Relaxed structures from a DFT study of the gas-phase ligand exchange MoO2Br2 + BH3 → MoH(O)2Br + BH2Br

They can include metastable forms and fragments. Learned potentials proposed many of the starting structures.

An intermediate (1 B, 2 Br, 3 H, 1 Mo and 2 O atoms, singlet), relaxed in ωB97X-D3(BJ):
9
pbc="F F F"
Mo -1.108 0.09 0.236
Br -2.026 1.673 -1.348
Br -2.771 -1.586 -0.349
O 0.682 0.573 0.058
O -1.424 0.318 1.827
B 1.974 0.205 -0.132
H -0.357 -1.387 0.127
H 2.277 -0.945 0.026
H 2.752 1.061 -0.446

An intermediate (1 B, 2 Br, 3 H, 1 Mo and 2 O atoms, singlet), relaxed in ωB97X-D3(BJ):
9
pbc="F F F"
Mo 0.377 0.254 0.944
Br 1.381 -1.435 -0.737
Br -1.441 1.804 1.305
O 0.286 -0.786 2.234
O 1.743 1.177 1.127
B -0.382 -0.397 -1.206
H -0.011 0.776 -1.121
H -0.834 -0.661 -2.271
H -1.12 -0.731 -0.276
